Relaxed structures: P21/m V2O5(001) on Pbcn MgTe2O5(010)

2 cells of V2O5(001) on 1 of MgTe2O5(010), with [100] along [001]; the film is strained by +1.7% and −4.9% in the plane and +1.7% along its normal. The learned potential PET-MAD placed the film on the substrate, for up to three pairs of terminations. DFT then relaxed up to 6 Å on each side of the interface, with the rest of the substrate held and the rest of the film rigid, and the same atoms of each slab alone.

The interface (8 Mg, 100 O, 16 Te and 24 V atoms), relaxed in r2SCAN+rVV10:
148
Lattice="5.9394 0 0 0 7.2171 0 0 0 57.6" pbc="T T F"
O 0.073 1.145 7.24
O 2.891 6.09 7.244
O 1.482 3.613 7.291
Mg 4.453 0.007 7.595
Te 0.037 2.694 8.257
Te 2.926 4.534 8.251
O 3.909 1.411 8.864
O 4.997 5.818 8.86
O 1.053 2.221 9.79
O 1.913 4.995 9.79
Te 2.944 0.961 10.406
Te 0.027 6.255 10.403
O 4.457 0.005 11.332
O 3.236 2.546 11.343
O 5.671 4.669 11.339
Mg 1.484 3.606 11.398
Mg 4.455 3.609 12.63
O 1.485 0 12.684
O 0.295 2.534 12.73
O 2.674 4.683 12.73
Te 0.035 0.96 13.673
Te 2.935 6.257 13.673
O 4.059 2.232 14.198
O 4.85 4.985 14.198
O 1.09 1.376 15.16
O 1.88 5.841 15.16
Te 3.004 2.648 15.685
Te 5.905 4.569 15.685
O 3.265 1.075 16.628
O 5.644 6.142 16.628
Mg 1.485 0 16.728
O 4.455 3.609 16.675
Mg 4.455 0 17.924
O 0.295 1.075 18.024
O 1.485 3.609 17.977
O 2.674 6.142 18.024
Te 0.035 2.648 18.966
Te 2.935 4.569 18.966
O 4.059 1.376 19.491
O 4.85 5.841 19.491
O 1.09 2.232 20.453
O 1.88 4.985 20.453
Te 3.004 0.96 20.979
Te 5.905 6.257 20.979
O 3.265 2.534 21.921
O 5.644 4.683 21.921
O 4.455 0 21.968
Mg 1.485 3.609 22.021
Mg 4.455 3.609 23.246
O 0.277 2.531 23.307
O 2.688 4.681 23.303
O 1.475 7.214 23.339
Te 5.908 0.974 24.27
Te 2.978 6.245 24.26
O 4.041 2.236 24.82
O 4.871 4.972 24.813
O 0.936 1.403 25.8
O 2.015 5.8 25.788
Te 3.009 2.671 26.353
Te 5.843 4.571 26.387
Mg 1.491 7.201 27.134
O 5.698 6.18 27.239
O 3.148 1.102 27.276
O 4.403 3.645 27.318
O 1.81 3.098 29.043
O 1.872 6.62 29.063
V 2.28 3.044 30.547
O 4.119 3.055 30.463
O 4.139 6.654 30.476
V 2.324 6.642 30.587
O 2.306 1.239 31.105
O 2.308 4.849 31.137
O 0.56 3.048 31.452
O 0.573 6.657 31.464
V 4.956 3.053 31.968
V 4.978 6.661 31.992
O 4.674 1.249 32.396
O 4.678 4.855 32.401
O 2.943 3.039 32.787
O 2.938 6.651 32.773
V 2.661 1.236 33.222
V 2.658 4.838 33.223
O 1.122 1.236 33.751
O 1.122 4.841 33.755
O 5.315 3.063 34.079
O 5.321 6.672 34.07
V 5.343 1.314 34.649
V 5.341 4.917 34.65
O 3.498 1.222 34.709
O 3.499 4.842 34.711
O 1.924 2.947 36.108
O 1.924 6.556 36.108
O 5.706 1.341 36.167
O 5.706 4.949 36.167
V 2.264 2.979 37.646
O 4.089 3.07 37.573
V 2.264 6.587 37.646
O 4.089 6.679 37.573
O 2.272 1.255 38.239
O 2.272 4.863 38.239
O 0.518 3.142 38.49
O 0.518 6.75 38.49
V 4.945 3.021 39.069
V 4.945 6.63 39.069
O 4.681 1.241 39.502
O 4.681 4.85 39.502
O 2.922 3.053 39.886
O 2.922 6.661 39.886
V 2.655 1.276 40.322
V 2.655 4.885 40.322
O 1.147 1.15 40.902
O 1.147 4.758 40.902
O 5.332 3.037 41.153
O 5.332 6.645 41.153
V 5.334 1.308 41.746
V 5.334 4.917 41.746
O 3.51 1.224 41.819
O 3.51 4.832 41.819
O 1.889 2.947 43.226
O 1.889 6.556 43.226
O 5.67 1.341 43.285
O 5.67 4.949 43.285
O 4.053 3.07 44.691
O 4.053 6.679 44.691
V 2.214 2.947 44.753
V 2.214 6.556 44.753
O 2.236 1.238 45.312
O 2.236 4.846 45.312
O 0.493 3.085 45.661
O 0.493 6.694 45.661
V 4.892 3.086 46.174
V 4.892 6.694 46.174
O 4.62 1.273 46.613
O 4.62 4.881 46.613
O 2.893 3.055 47.023
O 2.893 6.663 47.023
V 2.638 1.236 47.476
V 2.638 4.845 47.476
O 1.09 1.242 47.966
O 1.09 4.851 47.966
O 5.282 3.093 48.304
O 5.282 6.701 48.304
V 5.314 1.383 48.878
V 5.314 4.992 48.878
O 3.452 1.243 48.969
O 3.452 4.852 48.969
O 5.746 1.414 50.371
O 5.746 5.022 50.371

The strained slab of P21/m V2O5(001) alone (60 O and 24 V atoms), relaxed in r2SCAN+rVV10:
84
Lattice="5.9394 0 0 0 7.2171 0 0 0 34.56" pbc="T T F"
O 1.823 3.053 6.63
O 1.823 6.662 6.63
O 4.117 3.011 8.035
O 4.117 6.62 8.035
V 2.262 3.052 8.123
V 2.262 6.661 8.123
O 2.283 1.212 8.694
O 2.283 4.821 8.694
O 0.543 3.006 9.037
O 0.543 6.614 9.037
V 4.935 3.012 9.539
V 4.935 6.621 9.539
O 4.659 1.212 9.974
O 4.659 4.821 9.974
O 2.932 3.005 10.364
O 2.932 6.614 10.364
V 2.645 1.193 10.802
V 2.645 4.801 10.802
O 1.108 1.195 11.331
O 1.108 4.804 11.331
O 5.302 3.035 11.657
O 5.302 6.644 11.657
V 5.325 1.317 12.229
V 5.326 4.925 12.229
O 3.484 1.196 12.291
O 3.484 4.805 12.291
O 5.694 1.342 13.748
O 1.912 2.948 13.689
O 5.694 4.951 13.748
O 1.912 6.557 13.689
V 2.252 2.98 15.227
O 4.077 3.072 15.154
V 2.252 6.589 15.227
O 4.077 6.68 15.154
O 2.26 1.256 15.819
O 2.26 4.865 15.819
O 0.506 3.143 16.071
O 0.506 6.752 16.071
V 4.933 3.023 16.649
V 4.933 6.631 16.649
O 4.669 1.242 17.083
O 4.669 4.851 17.083
O 2.91 3.054 17.467
O 2.91 6.663 17.467
V 2.643 1.278 17.903
V 2.643 4.886 17.903
O 1.135 1.151 18.482
O 1.135 4.76 18.482
O 5.32 3.038 18.734
O 5.32 6.647 18.734
V 5.322 1.31 19.326
V 5.322 4.918 19.326
O 3.498 1.225 19.4
O 3.498 4.834 19.4
O 1.877 2.948 20.806
O 1.877 6.557 20.806
O 5.658 1.342 20.865
O 5.658 4.951 20.865
V 2.202 2.949 22.334
O 4.042 3.072 22.271
V 2.202 6.557 22.334
O 4.042 6.68 22.271
O 2.224 1.239 22.893
O 2.224 4.848 22.893
O 0.481 3.086 23.242
O 0.481 6.695 23.242
V 4.88 3.087 23.754
V 4.88 6.696 23.754
O 4.608 1.274 24.193
O 4.608 4.883 24.193
O 2.881 3.056 24.604
O 2.881 6.665 24.604
V 2.626 1.238 25.056
V 2.626 4.846 25.056
O 1.078 1.244 25.547
O 1.078 4.853 25.547
O 5.27 3.094 25.885
O 5.27 6.703 25.885
V 5.302 1.384 26.459
V 5.302 4.993 26.459
O 3.44 1.245 26.55
O 3.44 4.853 26.55
O 5.734 1.415 27.952
O 5.734 5.024 27.952
